Relaxed structures: amorphous Si45Mg29Al17B9 oxide

A learned potential made each cell by melting and quenching, and DFT then relaxed it at 0 K.

A cell of the glass, with its volume free (Al7B3Mg11O60Si17), relaxed in r2SCAN+rVV10:
98
Lattice="10.6054 0 0 0 10.6054 0 0 0 10.6054" pbc="T T T"
Si 0.053 5.7 0.329
O 9.686 7.048 0.309
O 6.79 6.172 0.631
Si 2.402 7.461 0.615
Mg 7.807 7.734 0.828
Si 6.425 4.682 0.912
O 9.359 9.328 0.866
O 2.958 3.728 0.976
Mg 7.125 2.005 1.084
O 1.416 6.248 1.148
O 9.075 1.8 1.228
Al 9.986 0.323 1.25
O 6.49 9.173 1.328
O 10.179 4.663 1.477
O 3.06 8.325 1.791
O 7.588 3.911 1.891
O 5.249 4.521 2.049
Al 9.854 3.056 2.13
Si 3.734 4.108 2.309
O 6.076 1.333 2.577
O 2.582 0.23 2.676
O 0.88 2.694 2.667
Mg 1.213 4.823 2.69
O 10.326 0.058 2.96
Si 2.93 9.324 3.043
Mg 6.326 10.08 3.005
O 3.026 5.23 3.202
O 3.692 2.729 3.32
Al 2.094 1.709 3.408
Si 7.702 4.153 3.494
O 9.092 3.392 3.729
O 7.714 5.771 3.728
O 4.431 9.344 3.73
Al 5.355 2.235 3.82
O 1.727 8.628 3.934
B 9.449 10.18 3.856
O 8.099 10.303 3.887
O 6.48 3.538 4.378
O 5.132 6.607 4.414
O 0.822 4.583 4.545
Si 6.696 6.521 4.734
O 6.857 8.135 4.827
Mg 3.512 5.809 5.029
O 9.934 9.379 4.975
O 1.532 1.427 5.109
Al 4.986 8.389 5.113
Mg 10.336 2.972 5.202
Si 0.697 8.492 5.174
O 5.136 1.553 5.409
O 0.204 6.967 5.449
Mg 7.851 9.542 5.704
Si 0.593 5.435 5.875
O 3.521 7.788 5.932
O 9.105 1.73 6.022
B 4.757 0.432 6.057
O 5.496 9.89 6.096
O 6.934 5.764 6.186
Mg 6.174 3.691 6.341
O 4.372 4.459 6.316
O 1.495 8.945 6.512
Si 2.127 1.412 6.616
O 10.126 4.524 6.643
O 2.085 5.529 6.633
O 3.517 0.492 6.767
B 2.73 8.441 6.85
O 2.292 2.964 6.944
Si 3.082 4.342 7.285
O 7.956 7.948 7.28
Si 8.436 1.553 7.431
O 7.014 2.349 7.634
O 8.185 10.471 7.577
Si 7.1 6.515 7.681
O 1.254 0.802 7.883
O 5.652 7.031 8.138
O 3.176 8.665 8.111
Mg 9.498 4.44 8.438
Si 8.377 9.057 8.391
O 9.516 2.037 8.62
O 7.911 5.499 8.55
O 3.403 4.406 8.83
O 9.882 8.814 8.88
Mg 3.367 10.544 8.863
Al 4.423 7.808 9.058
Si 0.413 1.494 9.17
Mg 5.747 2.157 9.223
O 3.856 1.727 9.43
O 0.249 5.235 9.468
O 7.387 8.865 9.647
O 1.205 2.746 9.698
O 4.857 9.428 9.75
Al 2.89 3.133 9.937
O 3.534 6.946 10.247
O 0.302 0.389 10.338
O 6.637 0.736 10.257
Si 10.313 8.528 10.423
O 6.294 3.486 10.46
O 1.308 8.464 10.5
Si 6.261 9.807 10.473

A cell of the glass, with its volume free (Al6B4Mg11O60Si17), relaxed in r2SCAN+rVV10:
98
Lattice="10.4432 0 0 0 10.4432 0 0 0 10.4432" pbc="T T T"
Si 8.413 3.892 0.238
Mg 6.942 6.554 0.325
O 2.862 6.155 0.405
O 7.529 9.903 0.575
O 4.126 2.559 0.679
O 3.226 9.649 0.819
O 9.269 2.814 1.115
O 8.128 5.178 1.129
O 1.277 7.905 1.079
O 5.24 5.558 1.163
Mg 5.669 3.561 1.323
Si 1.303 6.233 1.259
Mg 2.461 1.323 1.459
O 7.577 7.643 1.749
O 6.748 1.878 1.835
Si 2.305 8.884 1.873
Si 7.121 9.138 2.021
O 5.559 9.264 2.435
O 2.015 5.292 2.484
Mg 3.82 6.061 2.538
O 0.064 6.366 2.477
O 0.87 2.341 2.56
O 1.518 10.095 2.611
Si 9.719 2.828 2.662
Mg 8.539 6.296 2.816
O 3.256 7.979 2.869
O 7.929 10.111 3.036
Si 7.354 1.199 3.171
O 5.261 3.887 3.275
O 3.251 2.065 3.396
O 9.777 4.28 3.365
O 8.74 1.969 3.594
Si 0.686 5.242 3.66
Al 4.464 9.06 3.804
Si 1.812 2.57 3.922
B 5.589 5.015 4
O 6.136 1.245 4.219
Al 4.837 2.395 4.151
O 6.936 5.158 4.342
O 4.659 5.951 4.289
O 8.412 7.556 4.289
Al 1.408 10.087 4.397
O 1.588 4.035 4.472
O 3.142 9.919 4.642
O 1.164 1.403 4.904
O 0.018 9.259 4.969
O 0.344 6.099 5.057
Si 9.002 8.666 5.23
O 5.385 8.974 5.311
B 7.179 5.327 5.69
O 4.723 2.811 5.81
O 7.967 9.82 5.788
O 8.474 5.157 6.13
Mg 4.133 6.174 6.239
Si 9.781 6.111 6.303
Si 6.452 9.624 6.343
Mg 3.619 9.756 6.52
Si 1.104 1.591 6.629
O 6.151 5.539 6.574
O 9.122 7.62 6.685
O 2.143 2.789 6.808
O 3.106 7.764 6.759
O 5.701 0.565 6.901
O 1.795 0.197 7.045
O 10.083 1.892 7.08
Si 5.41 2.189 7.102
O 2.98 4.98 7.069
O 6.733 3.092 7.531
B 2.31 3.967 7.51
O 6.531 8.594 7.584
O 10.418 5.73 7.729
B 2.625 8.194 7.942
Mg 8.563 2.353 8.021
Al 7.817 7.551 8.037
Al 6.335 4.779 8.246
O 4.394 2.365 8.357
O 1.43 8.137 8.549
O 3.478 9.234 8.509
O 1.602 3.983 8.779
O 7.428 6.051 8.858
Si 0.29 4.832 9.025
Mg 1.522 10.22 8.967
O 8.143 0.769 9.056
O 4.841 5.215 9.054
O 9.363 3.931 9.297
O 8.676 8.359 9.322
Si 3.949 1.704 9.766
Si 8.732 9.938 9.847
O 5.071 0.45 9.891
O 2.408 1.243 9.866
Mg 0.114 7.944 9.869
Al 4.399 9.259 9.999
O 6.985 3.349 10.113
O 10.32 9.989 10.124
O 5.058 7.628 10.176
O 0.37 5.836 10.347
Si 4.38 6.108 10.296
Mg 6.775 1.265 10.438

A cell of the glass, with its volume free (Al7B3Mg11O62Si18), relaxed in r2SCAN+rVV10:
101
Lattice="10.8085 0 0 0 10.8085 0 0 0 10.8085" pbc="T T T"
Al 0.106 0.625 0.04
Si 0.195 8.536 0.037
Si 6.092 6.44 0.107
O 4.955 7.616 0.118
O 5.051 10.237 0.377
Si 9.999 3.418 0.487
O 10.035 7.309 0.529
O 7.592 6.75 0.62
Si 5.955 0.758 0.667
O 5.497 5.1 0.822
O 5.142 2.054 0.982
Si 1.746 4.955 1.031
O 0.64 3.778 1.141
O 3.229 4.344 1.391
O 0.96 8.842 1.464
O 10.757 0.813 1.818
O 9.177 2.961 1.834
O 6.9 0.258 1.905
Si 4.47 5.111 2.145
Mg 8.79 7.407 2.097
O 1.398 5.968 2.232
O 8.917 9.311 2.419
O 4.327 6.677 2.46
Si 9.885 1.83 2.744
Al 1.355 7.625 2.701
Mg 10.785 9.928 2.946
Si 7.934 10.455 2.932
O 9.426 5.848 3.018
B 4.058 7.912 3.011
O 5.091 8.801 3.199
O 4.943 4.326 3.416
O 2.815 8.228 3.391
O 8.851 0.864 3.507
B 8.454 5.37 3.836
O 0.121 8.151 3.865
O 0.023 2.46 3.95
O 7.197 5.934 3.968
Mg 0.139 4.632 4.063
O 7.195 9.834 4.273
Si 5.523 9.818 4.398
O 4.947 0.441 4.619
O 8.896 4.272 4.575
Al 5.742 5.203 4.689
O 0.54 10.741 4.671
O 2.149 3.945 5.073
Si 0.463 1.439 5.215
O 0.704 6.097 5.242
O 4.478 6.334 5.338
Si 10.719 7.488 5.36
Mg 5.621 1.969 5.644
O 7.785 1.866 5.739
B 2.671 2.892 5.733
O 9.142 7.218 5.726
O 5.542 8.827 5.747
O 1.952 1.695 5.768
O 6.272 3.961 5.762
Al 7.96 3.647 5.909
Mg 2.479 5.652 5.898
Mg 7.77 8.78 5.977
Mg 1.721 9.833 6.043
Si 4.413 7.723 6.189
O 2.949 8.328 6.256
O 3.877 2.882 6.411
O 10.225 1.636 6.467
O 0.367 8.467 6.545
Si 8.708 1.039 6.789
O 8.714 10.251 6.941
O 7.14 7.207 7.096
O 8.712 4.537 7.244
Al 8.691 6.295 7.22
O 5.83 1.294 7.508
O 4.65 7.302 7.75
O 2.366 5.918 7.811
O 1.522 10.309 7.944
Al 4.311 2.51 8.108
O 8.324 1.862 8.218
Si 6.15 7.371 8.338
Mg 2.401 7.836 8.258
Mg 10.541 9.231 8.252
O 0.792 3.865 8.431
Mg 9.791 3.382 8.53
O 9.217 6.973 8.717
O 3.566 1.096 8.757
Si 6.727 1.747 8.776
Si 2.054 4.716 8.857
O 5.833 3.07 9.126
O 3.404 3.795 9.095
O 6.175 8.824 9.095
Si 2.545 10.765 9.128
O 6.361 6.111 9.34
O 3.482 9.307 9.35
O 0.958 8.128 9.511
O 6.908 0.871 10.128
Si 4.904 9.067 10.136
O 10.159 2.142 10.3
O 1.824 5.493 10.335
Al 9.021 6.33 10.302
O 10.167 9.891 10.339
O 9.311 4.573 10.396
O 1.749 0.343 10.465
Mg 4.611 3.466 10.663

A cell of the glass, with its volume free (Al6B4Mg11O60Si17), relaxed in r2SCAN+rVV10:
98
Lattice="10.9256 0 0 0 10.9256 0 0 0 10.9256" pbc="T T T"
Al 3.054 6.708 0.031
Si 0.389 4.748 0.162
Mg 6.136 4.913 0.328
Si 7.006 9.22 0.373
O 4.479 0.337 0.948
O 0.121 0.441 0.949
Mg 9.09 0.839 0.936
O 7.184 10.7 1.081
O 7.539 5.924 1.186
Si 3.244 1.367 1.254
O 9.029 2.823 1.36
O 3.255 7.648 1.465
O 6.941 8.225 1.645
O 10.874 4.742 1.724
B 7.245 6.932 2.001
O 3.752 2.676 2.056
O 5.476 4.646 2.089
O 2.508 0.444 2.377
Si 9.857 3.687 2.447
Al 0.934 10.671 2.374
O 1.142 8.834 2.509
B 7.396 10.902 2.47
O 8.679 0.218 2.724
Si 2.563 8.06 2.854
Mg 4.396 10.575 2.945
Si 4.634 3.654 2.995
Mg 7.177 4.639 3.098
O 10.905 2.612 3.244
O 6.358 0.087 3.34
O 7.155 6.641 3.386
O 8.954 4.29 3.585
O 2.162 6.78 3.792
O 3.484 9.027 3.813
O 5.889 3.034 3.897
Mg 10.623 8.854 3.89
O 0.178 10.702 3.949
O 3.62 4.484 3.972
Mg 9.709 1.032 4.062
O 8.883 8.46 4.231
O 4.337 1.01 4.379
Al 6.239 1.398 4.602
Si 0.629 3.113 4.679
O 1.075 4.649 4.721
Si 2.502 5.449 4.658
Si 7.709 7.523 4.686
O 8.09 1.641 4.979
O 1.916 2.206 4.962
O 6.424 8.187 5.408
Si 3.268 1.505 5.468
O 10.344 2.716 5.689
O 8.303 6.384 5.727
Mg 3.387 9.303 5.79
Si 8.765 2.545 6.141
O 3.044 5.806 6.138
O 7.86 3.861 6.329
O 2.9 0.248 6.386
O 6.011 1.267 6.381
O 4.059 2.677 6.382
Si 7.728 5.388 6.849
B 5.308 2.244 6.903
Mg 4.482 4.679 6.968
O 6.155 5.879 7.082
Al 6.134 7.746 7.06
O 4.55 8.421 7.398
O 2.101 8.913 7.352
O 9.009 1.759 7.534
O 5.723 3.133 7.884
O 0.329 5.623 7.921
Mg 2.126 6.094 7.922
Mg 1.867 10.823 7.968
O 7.398 8.275 8.086
O 8.567 5.453 8.222
O 9.293 10.169 8.275
Si 3.309 8.711 8.431
Si 9.66 0.772 8.636
O 3.429 4.788 8.591
Si 9.996 6.057 8.75
O 9.876 7.673 8.844
O 0.402 0.839 8.858
Si 8.689 8.769 8.866
O 3.427 10.165 9.197
O 2.875 7.489 9.373
O 5.724 1.105 9.522
Si 5.867 2.684 9.476
B 4.069 4.636 9.754
O 9.158 1.376 10.028
O 7.082 3.512 10.134
O 4.586 3.423 10.191
Al 4.807 10.728 10.217
O 10.005 5.362 10.262
Mg 8.999 3.369 10.376
O 8.36 9.032 10.442
O 5.685 9.235 10.405
O 0.256 3.217 10.523
Al 0.708 1.514 10.566
O 4.453 5.703 10.563
O 2.424 1.593 10.831
O 1.727 5.577 10.903

A cell of the glass, with its volume free (Al7B3Mg12O63Si18), relaxed in r2SCAN+rVV10:
103
Lattice="10.6949 0 0 0 10.6949 0 0 0 10.6949" pbc="T T T"
Si 10.614 1.195 0.231
Al 2.955 5.018 0.166
O 3.749 6.614 0.192
Al 5.481 7.008 0.213
Al 0.136 5.923 0.267
Al 0.689 8.979 0.286
O 9.079 1.555 0.544
O 6.783 6.046 0.801
O 5.287 2.818 0.884
O 0.084 7.579 1.009
O 5.206 8.617 1.021
O 7.822 3.547 1.137
O 2.171 9.639 1.087
O 1.451 5.484 1.448
O 3.232 3.857 1.51
O 9.399 5.637 1.454
O 0.852 1.23 1.566
Si 7.806 5.079 1.621
B 4.274 3.071 1.741
B 5.032 9.412 2.1
O 5.465 0.018 2.179
Al 8.354 1.948 2.205
Si 1.531 10.61 2.245
Al 10.033 7.003 2.464
O 0.237 9.656 2.607
O 8.662 0.255 2.918
O 8.82 8.186 2.95
O 4.299 2.395 2.976
Si 1.873 5.667 3.023
O 3.282 6.478 2.998
O 6.807 2.084 3.234
O 9.435 2.9 3.185
O 7.567 5.3 3.221
O 4.314 8.941 3.211
O 2.552 0.42 3.327
Si 5.448 1.22 3.266
Si 9.471 9.7 3.421
O 0.668 6.686 3.609
Mg 2.4 2.425 3.781
Si 4.312 7.393 3.81
O 5.772 6.828 3.862
O 2 4.396 3.982
Al 7.502 7.199 4.033
Mg 6.828 3.779 4.397
Si 9.992 2.665 4.644
O 4.917 0.672 4.748
Mg 3.273 9.936 4.739
O 0.76 2.087 4.847
O 7.221 8.757 4.849
O 9.031 6.585 4.888
O 10.044 9.441 4.954
O 3.541 7.787 5.218
O 10.193 4.198 5.286
Mg 0.038 7.511 5.343
O 8.894 1.827 5.526
O 3.135 2.382 5.726
O 1.611 10.208 5.684
Si 9.082 5.26 5.804
O 5.823 2.859 5.891
Mg 1.6 4.219 5.918
Si 4.625 1.815 5.978
O 7.659 4.592 6.005
B 0.336 9.799 6.053
Si 7.215 8.938 6.445
Mg 1.511 1.395 6.576
O 1.955 6.121 6.6
Si 3.462 6.781 6.57
O 4.768 5.899 6.68
O 7.885 10.372 6.84
Si 8.9 0.923 6.904
O 0.353 8.594 6.943
O 10.436 0.271 6.997
O 5.625 9.1 6.969
O 9.845 5.737 7.185
O 7.73 7.62 7.178
O 4.648 0.949 7.346
Mg 7.042 3.265 7.417
O 1.127 3.261 7.571
Mg 6.409 6.297 7.673
O 3.439 7.893 7.782
O 8.509 1.966 8.054
Mg 0.916 7.097 8.144
O 2.212 0.465 8.21
Si 4.84 8.592 8.259
Mg 0.783 9.909 8.444
Si 3.73 0.581 8.637
O 7.606 5.111 8.629
Si 9.149 5.465 8.656
Si 0.656 3.562 9.057
O 6.288 2.818 9.164
O 5.664 7.543 9.187
O 4.268 9.798 9.222
O 9.761 4.033 9.263
O 9.994 6.552 9.493
O 1.498 8.362 9.56
O 4.052 4.259 9.677
O 3.969 1.631 9.804
O 1.356 4.893 9.812
O 0.674 2.231 9.95
Mg 8.116 2.774 9.938
Si 4.924 2.954 9.971
O 10.639 10.398 10.249
Mg 3.263 8.517 10.596

A cell of the glass, with its volume free (Al6B4Mg11O60Si17), relaxed in r2SCAN+rVV10:
98
Lattice="10.5817 0 0 0 10.5817 0 0 0 10.5817" pbc="T T T"
O 3.322 9.164 0.047
Si 3.128 0.201 0.123
O 4.66 0.81 0.134
O 6.436 4.523 0.095
B 4.386 8.311 0.145
O 10.378 1.273 0.503
O 3.779 5.499 0.61
Al 8.387 1.394 0.656
O 6.641 1.725 0.902
Mg 5.655 6.201 0.884
Si 8.536 7.759 1.071
O 7.518 6.594 1.236
O 10.076 7.124 1.25
B 5.467 1.084 1.36
Si 0.015 5.517 1.374
O 4.896 8.091 1.445
O 2.584 0.861 1.541
Mg 6.219 3.448 1.766
O 2.546 3.508 1.769
Si 2.835 5.111 1.844
O 1.473 5.935 1.875
O 0.648 9.726 2.114
Al 10.537 0.694 2.211
O 4.771 2.125 2.187
O 5.739 10.46 2.193
O 8.745 0.808 2.307
Si 3.144 2.137 2.383
O 8.662 8.713 2.368
O 9.688 4.79 2.468
O 5.822 5.27 2.611
Al 10.447 8.348 2.618
Mg 7.834 5.402 2.794
Si 5.009 9.091 2.759
O 3.392 5.541 3.303
Mg 7.568 10.092 3.342
O 7.526 3.448 3.354
O 3.571 9.333 3.435
O 0.366 1.834 3.508
Mg 9.53 3.282 3.732
O 6.104 8.512 3.758
O 2.802 2.033 3.944
Si 4.856 5.273 3.903
O 0.209 7.593 4.089
B 1.445 1.559 4.511
O 4.883 3.738 4.46
O 7.748 6.089 4.559
O 1.625 0.109 4.709
Al 6.47 2.999 4.666
O 6.861 1.303 4.847
Si 2.881 9.735 4.861
O 5.159 6.368 5.055
Al 6.697 7.521 5.231
O 7.956 8.926 5.223
Mg 3.118 3.219 5.619
Si 0.688 7.918 5.565
O 2.33 8.299 5.553
O 1.3 2.32 5.688
O 9.258 4.156 5.674
O 4.061 10.268 5.837
Si 8.039 5.224 5.941
B 7.307 0.756 6.002
O 2.521 5.071 6.019
O 8.681 0.597 6.226
O 6.796 3.998 6.217
O 10.461 9.173 6.21
Mg 3.683 6.78 6.298
Si 8.913 9.529 6.36
O 0.445 6.662 6.527
O 5.531 8.266 6.709
Mg 10.516 2.979 6.763
O 6.434 0.289 6.939
O 7.572 6.493 6.854
O 4.461 2.89 6.998
Si 5.104 9.851 7.012
Si 1.509 5.603 7.179
Si 5.629 3.813 7.482
O 8.329 9.085 7.819
O 0.615 4.475 7.908
O 5.28 5.297 8.068
O 2.565 6.492 8.054
Mg 6.301 7.085 8.189
O 4.725 10.13 8.51
O 6.473 2.913 8.643
O 10.508 2.224 8.679
O 8.49 4.608 8.671
O 10.335 10.147 9.124
Mg 5.985 0.927 9.155
Si 8.789 9.687 9.242
Al 10.063 3.933 9.26
Mg 3.807 5.86 9.314
O 2.038 0.741 9.63
Si 0.426 0.98 9.605
Si 7.458 3.834 9.659
O 7.903 0.349 9.778
O 4.989 7.475 9.801
O 8.453 8.439 10.212
O 8.598 2.995 10.471
O 0.148 4.812 10.557
